Relaxed structures: Im-3m Mo(110) on F-43m SiGe(110)

6 cells of Mo(110) on 2 of SiGe(110), with [1-1-1] along [001]; the film is strained by +1.4% and +1.4% in the plane and −1.0% along its normal. The learned potential PET-MAD placed the film on the substrate, for up to three pairs of terminations. DFT then relaxed up to 6 Å on each side of the interface, with the rest of the substrate held and the rest of the film rigid, and the same atoms of each slab alone.

The interface (Ge24H4Mo36Si24), relaxed in r2SCAN+rVV10:
88
Lattice="0 5.5305 0 -7.8213 0 0 0 0 50.4" pbc="T T F"
H -5.859 3.64 7.329
H -1.949 3.64 7.329
H -7.807 0.519 7.359
H -3.897 0.519 7.359
Si -7.814 1.399 8.566
Si -3.903 1.399 8.566
Ge -5.858 2.748 8.581
Ge -1.948 2.748 8.581
Ge -7.814 0.002 10.501
Ge -3.903 0.002 10.501
Si -5.86 4.153 10.5
Si -1.95 4.153 10.5
Si -7.819 1.384 12.454
Si -3.908 1.384 12.454
Ge -5.862 2.767 12.456
Ge -1.952 2.767 12.456
Ge -3.911 0 14.409
Ge 0 0 14.409
Si -5.866 4.148 14.409
Si -1.955 4.148 14.409
Si -3.911 1.383 16.365
Si 0 1.383 16.365
Ge -5.866 2.765 16.365
Ge -1.955 2.765 16.365
Ge -3.911 0 18.32
Ge 0 0 18.32
Si -5.866 4.148 18.32
Si -1.955 4.148 18.32
Si -3.911 1.383 20.275
Si 0 1.383 20.275
Ge -5.866 2.765 20.275
Ge -1.955 2.765 20.275
Ge -3.911 0 22.231
Ge 0 0 22.231
Si -5.866 4.148 22.231
Si -1.955 4.148 22.231
Si -3.911 1.383 24.186
Si 0 1.383 24.186
Ge -5.866 2.765 24.186
Ge -1.955 2.765 24.186
Si -1.971 4.155 26.119
Ge -3.908 5.524 26.112
Ge -0.016 5.519 26.149
Si -5.862 4.159 26.157
Si -3.907 1.362 28.05
Si -0.026 1.424 28.064
Ge -5.859 2.747 28.09
Ge -1.976 2.81 28.079
Ge -3.702 0.194 30.127
Si -2.233 3.934 30.194
Ge -7.817 0.755 30.326
Si -5.894 3.292 30.406
Mo -1.68 0.144 32.193
Mo -4.23 3.926 32.171
Mo -6.867 4.786 32.246
Mo -4.321 1.236 32.285
Mo -6.864 2.04 32.299
Mo -1.611 2.848 32.267
Mo -5.563 0.193 34.431
Mo -2.963 2.042 34.406
Mo -0.357 3.877 34.43
Mo -2.958 4.802 34.41
Mo -0.363 1.088 34.456
Mo -5.563 2.989 34.465
Mo -1.665 0.198 36.609
Mo -4.266 1.118 36.618
Mo -6.875 2.04 36.621
Mo -1.656 2.96 36.622
Mo -4.258 3.88 36.614
Mo -6.874 4.805 36.627
Mo -5.57 0.196 38.822
Mo -0.355 1.118 38.822
Mo -2.962 2.04 38.822
Mo -5.57 2.962 38.822
Mo -0.355 3.883 38.822
Mo -2.962 4.805 38.822
Mo -1.657 0.197 41.031
Mo -4.264 1.119 41.031
Mo -6.872 2.041 41.031
Mo -1.657 2.962 41.031
Mo -4.264 3.884 41.031
Mo -6.872 4.806 41.031
Mo -5.567 0.196 43.109
Mo -0.353 1.118 43.109
Mo -2.96 2.039 43.109
Mo -5.567 2.961 43.109
Mo -0.353 3.883 43.109
Mo -2.96 4.804 43.109

The strained slab of Im-3m Mo(110) alone (Mo36), relaxed in r2SCAN+rVV10:
36
Lattice="0 5.5305 0 -7.8213 0 0 0 0 24" pbc="T T F"
Mo -1.68 0.219 6.597
Mo -4.287 1.141 6.597
Mo -6.894 2.063 6.597
Mo -1.68 2.984 6.597
Mo -4.287 3.906 6.597
Mo -6.894 4.828 6.597
Mo -5.59 0.219 8.672
Mo -0.376 1.141 8.672
Mo -2.983 2.063 8.672
Mo -5.59 2.984 8.672
Mo -0.376 3.906 8.672
Mo -2.983 4.828 8.672
Mo -1.68 0.219 10.89
Mo -4.287 1.141 10.89
Mo -6.894 2.063 10.89
Mo -1.68 2.984 10.89
Mo -4.287 3.906 10.89
Mo -6.894 4.828 10.89
Mo -5.591 0.219 13.092
Mo -0.377 1.141 13.092
Mo -2.984 2.063 13.092
Mo -5.591 2.984 13.092
Mo -0.377 3.906 13.092
Mo -2.984 4.828 13.092
Mo -1.679 0.22 15.3
Mo -4.286 1.142 15.3
Mo -6.893 2.064 15.3
Mo -1.679 2.985 15.3
Mo -4.286 3.907 15.3
Mo -6.893 4.829 15.3
Mo -5.589 0.219 17.379
Mo -0.374 1.141 17.379
Mo -2.982 2.062 17.379
Mo -5.589 2.984 17.379
Mo -0.374 3.906 17.379
Mo -2.982 4.827 17.379
